Relaxed crystal structures

Ba3BiBr3 (Pm-3m), relaxed in r2SCAN+rVV10:
{"group": "Pm-3m", "cell": {"a": 6.782}, "sites": [["Ba", "3c", 0, 0.5, 0.5], ["Bi", "1b", 0.5, 0.5, 0.5], ["Br", "3d", 0.5, 0, 0]]}

BiTeBr (P3m1), relaxed in r2SCAN+rVV10:
{"group": "P3m1", "cell": {"a": 4.282, "c": 6.625}, "sites": [["Bi", "1a", 0, 0, 0], ["Te", "1c", "2/3", "1/3", 0.2621], ["Br", "1b", "1/3", "2/3", 0.7172]]}

BiHgOBr (P4/nmm), relaxed in r2SCAN+rVV10:
{"group": "P4/nmm", "origin": 2, "cell": {"a": 3.931, "c": 11.94}, "sites": [["Bi", "2c", 0.25, 0.25, 0.1037], ["O", "2a", 0.75, 0.25, 0], ["Br", "2c", 0.25, 0.25, 0.766], ["Hg", "2c", 0.25, 0.25, 0.4381]]}

Bi2HgO2Br2 (I4/mmm), relaxed in r2SCAN+rVV10:
{"group": "I4/mmm", "cell": {"a": 3.907, "c": 21.193}, "sites": [["Hg", "2a", 0, 0, 0], ["Bi", "4e", 0, 0, 0.1911], ["O", "4d", 0, 0.5, 0.25], ["Br", "4e", 0, 0, 0.383]]}

BiAu3O2Br2 (C2/m), relaxed in r2SCAN+rVV10:
{"group": "C2/m", "cell": {"a": 15.154, "b": 3.653, "c": 6.367, "beta": 103.06}, "sites": [["Bi", "2a", 0, 0, 0], ["Au", "2d", 0, 0.5, 0.5], ["Au", "4i", 0.6917, 0, 0.817], ["O", "4i", 0.5539, 0, 0.8247], ["Br", "4i", 0.1692, 0, 0.3085]]}

Bi3O2NBr2 (Imm2), relaxed in r2SCAN+rVV10:
{"group": "Imm2", "cell": {"a": 4.008, "b": 3.719, "c": 22.857}, "sites": [["Bi", "2a", 0, 0, 0.4438], ["Bi", "2a", 0, 0, 0.0565], ["Bi", "2a", 0, 0, 0.6885], ["O", "2b", 0, 0.5, 0.0006], ["O", "2b", 0, 0.5, 0.4991], ["N", "2b", 0, 0.5, 0.6293], ["Br", "2a", 0, 0, 0.8751], ["Br", "2a", 0, 0, 0.2598]]}

Bi2NBr2F (P-4m2), relaxed in r2SCAN+rVV10:
{"group": "P-4m2", "cell": {"a": 3.953, "c": 8.192}, "sites": [["N", "1a", 0, 0, 0], ["F", "1b", 0.5, 0.5, 0], ["Bi", "2g", 0, 0.5, 0.1615], ["Br", "2g", 0, 0.5, 0.6558]]}

Bi2NBr2F (Pm), relaxed in r2SCAN+rVV10:
{"group": "Pm", "cell": {"a": 4.059, "b": 3.917, "c": 8.201, "beta": 91.55}, "sites": [["N", "1a", 0.53, 0, 0], ["F", "1b", 0.028, 0.5, 0.9969], ["Bi", "1a", 0.1079, 0, 0.1621], ["Bi", "1b", 0.5243, 0.5, 0.8402], ["Br", "1a", 0.0098, 0, 0.6578], ["Br", "1b", 0.5096, 0.5, 0.3495]]}

AgBi2O2Br3 (I4/mmm), relaxed in r2SCAN+rVV10:
{"group": "I4/mmm", "cell": {"a": 3.931, "c": 22.92}, "sites": [["Ag", "2b", 0, 0, 0.5], ["Br", "2a", 0, 0, 0], ["Bi", "4e", 0, 0, 0.1959], ["O", "4d", 0, 0.5, 0.25], ["Br", "4e", 0, 0, 0.3714]]}

BiHgOBr2 (C2/m), relaxed in r2SCAN+rVV10:
{"group": "C2/m", "cell": {"a": 5.582, "b": 5.561, "c": 15.762, "beta": 100.29}, "sites": [["Bi", "4i", 0.2901, 0, 0.0797], ["O", "4g", 0, 0.25, 0], ["Br", "4i", 0.8408, 0, 0.1793], ["Br", "4i", 0.4543, 0, 0.3462], ["Hg", "4i", 0.1295, 0, 0.44]]}

BiAuOBr2 (Cmme), relaxed in r2SCAN+rVV10:
{"group": "Cmme", "cell": {"a": 5.623, "b": 5.581, "c": 14.983}, "sites": [["Bi", "4g", 0, 0.25, 0.0819], ["O", "4a", 0.25, 0, 0], ["Br", "4g", 0, 0.25, 0.8147], ["Br", "4g", 0, 0.25, 0.3611], ["Au", "4d", 0, 0, 0.5]]}

Bi2PtO2Br4 (C2/m), relaxed in r2SCAN+rVV10:
{"group": "C2/m", "cell": {"a": 27.739, "b": 3.762, "c": 3.967, "beta": 94.39}, "sites": [["Pt", "2a", 0, 0, 0], ["Br", "4i", 0.5523, 0, 0.1984], ["Br", "4i", 0.1467, 0, 0.6949], ["Bi", "4i", 0.7042, 0, 0.2259], ["O", "4i", 0.2512, 0, 0.2506]]}

Bi2PtO2Br4 (Pnnm), relaxed in r2SCAN+rVV10:
{"group": "Pnnm", "cell": {"a": 3.967, "b": 27.652, "c": 3.762}, "sites": [["Pt", "2a", 0, 0, 0], ["Br", "4g", 0.6704, 0.4477, 0], ["Br", "4g", 0.6165, 0.1467, 0], ["Bi", "4g", 0.6169, 0.2958, 0], ["O", "4g", 0.1163, 0.2512, 0]]}

Bi2PtO2Br4 (P21/m), relaxed in r2SCAN+rVV10:
{"group": "P2_1/m", "cell": {"a": 3.968, "b": 3.763, "c": 27.707, "beta": 94.09}, "sites": [["Br", "2e", 0.2593, 0.75, 0.0455], ["Pt", "2e", 0.4395, 0.25, 0.0988], ["Br", "2e", 0.6296, 0.75, 0.1515], ["Br", "2e", 0.1238, 0.25, 0.246], ["Bi", "2e", 0.6527, 0.75, 0.3035], ["O", "2e", 0.6756, 0.25, 0.3504], ["O", "2e", 0.1745, 0.75, 0.3481], ["Bi", "2e", 0.1979, 0.25, 0.395], ["Br", "2e", 0.7263, 0.75, 0.4523]]}
